Relaxed structures from a DFT study of the aqueous cleavage of the Ge-O bond of Ge(OH)F2-OGe(OH)3 (a cluster model of GeO2) by HCl; 3 further explicit waters, its parts already together

They can include metastable forms and fragments. Learned potentials proposed many of the starting structures.

The reactants' complex (1 Cl, 2 F, 2 Ge, 11 H and 8 O atoms, singlet), relaxed in B3LYP-D4 in a continuum of water:
24
pbc="F F F"
O -2.72 -1.882 -1.739
Ge -1.732 -0.802 -0.761
O -0.712 -1.877 0.208
O -2.724 0.312 0.175
O -0.689 0.11 -1.904
Ge 0.527 1.333 -1.715
O 1.033 1.794 -0.105
F 1.967 0.824 -2.553
F 0.019 2.733 -2.626
Cl 0.129 -0.862 3.063
O 1.939 -2.018 -0.498
O 2.335 -0.167 1.138
O -0.904 1.719 1.662
H -3.253 -1.416 -2.405
H -0.538 -1.545 1.125
H -2.164 0.914 0.727
H 2.09 -1.735 -1.414
H -1.096 2.487 2.224
H 2.248 -0.948 0.426
H 0.957 -2.072 -0.391
H 1.961 0.645 0.681
H 1.664 -0.395 1.861
H 0.27 1.856 0.557
H -0.607 0.995 2.266

The products' complex (1 Cl, 2 F, 2 Ge, 11 H and 8 O atoms, singlet), relaxed in B3LYP-D4 in a continuum of water:
24
pbc="F F F"
O 0.222 0.497 2.708
Ge 0.006 1.924 1.625
O 1.394 1.888 0.536
O -0.053 3.433 2.539
O -1.557 1.854 0.806
Ge -0.622 -0.285 -2.311
O -1.399 -0.518 -0.682
F 0.987 0.036 -1.404
F -2.225 -0.659 -3.132
Cl -0.588 1.758 -3.093
O 2.102 -1.978 0.05
O 0.224 -1.603 -3.167
O -0.104 -1.663 1.271
H -0.37 0.514 3.481
H 1.269 1.232 -0.188
H 0.74 3.586 3.078
H -2.313 -0.832 -0.793
H 0.814 -1.877 0.841
H -1.605 1.043 0.249
H 1.888 -1.319 -0.644
H -0.386 -2.04 -3.785
H -0.657 -1.271 0.515
H 2.191 -2.826 -0.413
H 0.042 -0.894 1.915

An intermediate (1 Cl, 2 F, 2 Ge, 11 H and 8 O atoms, singlet), relaxed in B3LYP-D4 in a continuum of water:
24
pbc="F F F"
O 3.35 0.762 -1.112
Ge 1.674 0.843 -0.551
O 1.525 1.62 1.053
O 0.608 1.756 -1.651
O 1.144 -0.801 -0.243
Ge -0.049 -1.804 -1.13
O -1.797 -1.377 -1.156
F -0.309 -2.785 0.438
F 0.159 -0.794 -2.669
Cl 0.702 -3.591 -2.143
O -1.035 -1.287 2.575
O -0.952 1.169 1.886
O -1.96 1.311 -0.438
H 3.698 1.629 -1.381
H 1.873 2.527 1.093
H 0.401 1.194 -2.422
H -2.27 -1.862 -0.459
H -0.734 -1.86 1.833
H -1.184 1.654 -0.931
H -0.436 -1.482 3.313
H 0.006 1.402 1.697
H -0.969 0.176 2.175
H -1.424 1.229 0.955
H -2.022 0.371 -0.731

An intermediate (1 Cl, 2 F, 2 Ge, 11 H and 8 O atoms, singlet), relaxed in B3LYP-D4 in a continuum of water:
24
pbc="F F F"
O 2.318 0.412 -1.242
Ge 1.879 0.941 0.396
O 0.929 2.454 0.39
O 3.368 1.336 1.274
O 0.866 -0.181 1.274
Ge 0.041 -1.762 0.912
O -1.68 -0.746 1.054
F -0.108 -2.174 2.664
F -1.051 -3.145 0.455
Cl 1.912 -2.99 0.589
O -1.687 1.74 0.249
O 0.044 -1.328 -1.085
O -1.633 0.32 -2.081
H 1.652 -0.229 -1.56
H 1.293 3.142 -0.191
H 4.006 0.602 1.267
H -2.425 -1.175 0.601
H -0.68 -0.695 -1.464
H -1.677 0.232 0.787
H -2.316 2.365 0.641
H -0.786 2.143 0.323
H 0.028 -2.131 -1.634
H -2.494 -0.081 -2.279
H -1.799 0.949 -1.34

An intermediate (1 Cl, 2 F, 2 Ge, 11 H and 8 O atoms, singlet), relaxed in B3LYP-D4 in a continuum of water:
24
pbc="F F F"
O 2.716 0.98 -1.84
Ge 1.107 0.985 -1.1
O -0.175 1.553 -2.211
O 1.249 2.129 0.267
O 0.607 -0.603 -0.597
Ge -1.031 -1.423 -0.337
O -1.638 0.042 0.654
F -0.399 -2.341 1.126
F -2.684 -2.184 -0.14
Cl -0.458 -3.121 -1.77
O -0.1 1.096 2.285
O -1.876 -0.452 -1.981
O 1.048 -1.083 3.038
H 2.783 0.365 -2.59
H -0.259 2.518 -2.295
H 2.149 2.482 0.379
H -2.548 -0.097 0.961
H -1.84 -0.996 -2.788
H 0.506 1.584 1.653
H -0.814 0.646 1.629
H 0.433 0.301 2.649
H -1.387 0.392 -2.19
H 1.998 -1.13 2.846
H 0.615 -1.643 2.353

An intermediate (1 Cl, 2 F, 2 Ge, 11 H and 8 O atoms, singlet), relaxed in B3LYP-D4 in a continuum of water:
24
pbc="F F F"
O 0.362 -2.564 -0.389
Ge -0.587 -1.362 -1.253
O -2.16 -2.133 -1.479
O 0.104 -0.793 -2.764
O -0.762 0.12 -0.196
Ge 0.115 1.964 -0.255
O 0.544 1.702 -2.024
F 1.019 3.529 -0.13
F -0.125 1.913 1.536
Cl -1.893 2.933 -0.628
O 1.826 0.994 0.143
O 1.496 -1.108 1.652
O -1.168 -0.721 2.274
H 0.909 -2.149 0.321
H -2.703 -1.681 -2.146
H 0.334 0.172 -2.647
H 0.08 2.343 -2.585
H -1.488 -0.071 2.919
H 2.299 0.712 -0.658
H 1.747 0.184 0.748
H 0.638 -0.999 2.122
H 2.157 -1.358 2.316
H -0.998 -0.132 0.752
H -1.746 -1.496 2.37

A reactant or product on its own (1 Cl, 2 F, 1 Ge, 1 H and 1 O atoms, singlet), relaxed in B3LYP-D4 in a continuum of water:
6
pbc="F F F"
O -1.082 0.953 -0.182
Ge 0.107 -0.311 -0.018
F -0.78 -1.797 -0.177
F 1.23 -0.328 -1.353
Cl 1.246 -0.365 1.773
H -0.72 1.848 -0.044
